Relaxed structures from a DFT study of the Σ81 (778)[1-10] symmetric tilt grain boundary in bcc Ta

They can include metastable forms and reference structures, such as a clean host or a free molecule. Learned potentials proposed many of the starting structures, and made any amorphous part.

The cleaved cell (Ta192, net moment 2.8 μB), relaxed in r2SCAN:
192
Lattice="9.3474 0 0 2.3369 14.8717 0 0 0 38.3342" pbc="T T F"
Ta 5.978 4.948 6.77
Ta 3.257 5.035 6.777
Ta 4.677 7.349 6.909
Ta 9.367 8.442 6.942
Ta 7.021 12.442 7.115
Ta 2.39 12.483 7.132
Ta 7.097 1.783 7.322
Ta 9.336 5.495 7.476
Ta 2.441 9.735 7.647
Ta 6.94 9.725 7.653
Ta 9.361 13.777 7.866
Ta 4.716 13.941 7.925
Ta 4.591 2.929 8.112
Ta 9.54 2.86 8.137
Ta 7.086 7.02 8.324
Ta 2.296 7.039 8.382
Ta 9.366 11.048 8.504
Ta 4.693 11.185 8.574
Ta 4.789 0.125 8.839
Ta 9.273 0.136 8.827
Ta 7.149 4.143 9.068
Ta 2.287 4.253 9.194
Ta 4.696 8.45 9.363
Ta 4.721 5.602 9.52
Ta 9.356 8.33 9.504
Ta 2.36 12.326 9.717
Ta 7.029 12.313 9.726
Ta 2.388 1.444 9.779
Ta 7.006 1.482 9.926
Ta 9.367 5.551 10.199
Ta 2.344 9.599 10.412
Ta 7.039 9.584 10.431
Ta 4.695 13.643 10.697
Ta 9.363 13.613 10.713
Ta 4.67 2.811 10.87
Ta 9.386 2.764 10.925
Ta 6.974 6.819 11.145
Ta 2.406 6.818 11.191
Ta 4.701 10.85 11.447
Ta 9.36 10.871 11.444
Ta 0.037 0.043 11.734
Ta 4.671 0.04 11.743
Ta 7.02 4.066 11.898
Ta 2.347 4.006 12.074
Ta 4.712 8.123 12.228
Ta 9.353 8.094 12.224
Ta 7.031 12.142 12.508
Ta 2.356 12.193 12.454
Ta 7.019 1.308 12.681
Ta 2.364 1.281 12.759
Ta 4.73 5.378 12.87
Ta 9.34 5.355 12.955
Ta 2.361 9.398 13.201
Ta 7.018 9.36 13.3
Ta 9.361 13.416 13.542
Ta 4.704 13.466 13.558
Ta 4.649 2.617 13.727
Ta 9.402 2.583 13.754
Ta 2.357 6.636 13.944
Ta 7.014 6.62 14.04
Ta 4.678 10.667 14.274
Ta 9.37 10.671 14.253
Ta 7.009 3.852 14.741
Ta 2.339 14.696 14.65
Ta 7.05 14.677 14.695
Ta 4.706 7.981 15.104
Ta 9.328 7.986 15.101
Ta 2.337 3.826 15.323
Ta 2.367 11.947 15.271
Ta 7.005 11.859 15.272
Ta 7.023 1.19 15.421
Ta 2.341 1.012 15.599
Ta 4.787 5.264 15.628
Ta 9.222 5.262 15.669
Ta 2.339 9.258 16.085
Ta 4.723 13.259 16.418
Ta 9.323 13.331 16.43
Ta 4.766 2.373 16.552
Ta 9.256 2.384 16.557
Ta 2.339 6.611 16.645
Ta 7.017 9.134 16.749
Ta 7.012 6.355 17.027
Ta 4.554 10.565 17.047
Ta 9.444 10.596 16.98
Ta 6.995 0.887 18.002
Ta 2.331 2.257 18.027
Ta 7 3.767 18.002
Ta 0.858 4.649 18.04
Ta 3.825 4.648 18.028
Ta 4.624 7.695 18.007
Ta 9.419 7.722 18.01
Ta 2.271 11.974 18.012
Ta 7.048 12.025 17.95
Ta 2.906 14.769 18.07
Ta 6.407 14.778 18.203
Ta 2.367 9.369 19.273
Ta 5.592 10.034 19.448
Ta 4.765 2.397 19.504
Ta 9.226 2.377 19.485
Ta 2.339 6.556 19.532
Ta 8.557 10.093 19.456
Ta 4.593 12.926 19.533
Ta 9.364 13.101 19.466
Ta 7.037 7.635 19.58
Ta 5.161 5.312 20.235
Ta 8.87 5.32 20.243
Ta 2.301 0.931 20.435
Ta 6.996 1.025 20.584
Ta 2.323 3.847 20.626
Ta 2.284 11.845 20.783
Ta 7.003 12.027 20.86
Ta 4.557 7.942 21.059
Ta 9.483 7.951 21.072
Ta 7.012 3.655 21.367
Ta 2.302 14.597 21.371
Ta 6.984 14.698 21.434
Ta 4.558 10.71 21.893
Ta 9.416 10.724 21.952
Ta 2.332 6.468 22.189
Ta 7.009 6.512 22.16
Ta 6.998 9.331 22.225
Ta 4.598 2.539 22.279
Ta 9.399 2.524 22.267
Ta 4.657 13.419 22.499
Ta 9.313 13.392 22.52
Ta 2.321 9.263 22.848
Ta 4.666 5.272 23.095
Ta 9.342 5.276 23.101
Ta 2.309 1.219 23.281
Ta 6.994 1.237 23.343
Ta 2.309 12.074 23.621
Ta 6.995 12.078 23.636
Ta 4.694 8.036 23.856
Ta 9.313 8.061 23.896
Ta 2.323 3.961 24.022
Ta 7.001 3.997 24.175
Ta 11.669 14.824 24.323
Ta 6.978 14.835 24.352
Ta 4.639 10.791 24.633
Ta 9.362 10.826 24.736
Ta 2.326 6.745 24.933
Ta 6.999 6.736 24.943
Ta 4.657 2.701 25.119
Ta 9.332 2.69 25.099
Ta 4.651 13.519 25.383
Ta 9.329 13.569 25.397
Ta 6.979 9.496 25.572
Ta 2.328 9.5 25.676
Ta 4.654 5.45 25.95
Ta 9.336 5.456 25.949
Ta 2.313 1.443 26.109
Ta 6.99 1.411 26.163
Ta 7.047 12.236 26.438
Ta 2.256 12.249 26.472
Ta 4.662 8.208 26.685
Ta 9.33 8.263 26.692
Ta 2.317 4.181 26.94
Ta 6.993 4.166 26.981
Ta 4.64 0.144 27.194
Ta 9.341 0.138 27.188
Ta 4.669 11.016 27.428
Ta 2.303 6.889 27.735
Ta 7.024 6.897 27.696
Ta 4.635 2.889 27.946
Ta 9.344 2.874 27.941
Ta 9.334 11.052 28.116
Ta 4.655 13.749 28.13
Ta 9.332 13.876 28.302
Ta 2.434 9.617 28.511
Ta 6.89 9.614 28.481
Ta 2.317 1.581 28.909
Ta 9.334 5.602 28.89
Ta 4.651 5.651 28.89
Ta 6.99 1.669 29.07
Ta 2.361 12.466 29.296
Ta 6.957 12.462 29.267
Ta 9.327 8.419 29.443
Ta 4.672 8.378 29.519
Ta 2.313 4.258 29.771
Ta 6.99 4.297 29.762
Ta 4.646 0.341 30.038
Ta 9.341 0.33 30.048
Ta 4.668 11.009 30.196
Ta 7.022 7.012 30.311
Ta 2.352 7.129 30.336
Ta 4.562 3.024 30.634
Ta 9.402 2.997 30.643
Ta 9.323 12.747 30.753
Ta 4.671 13.884 30.778
Ta 7.951 10.387 30.862
Ta 10.699 10.392 30.876
Ta 2.314 1.688 31.564
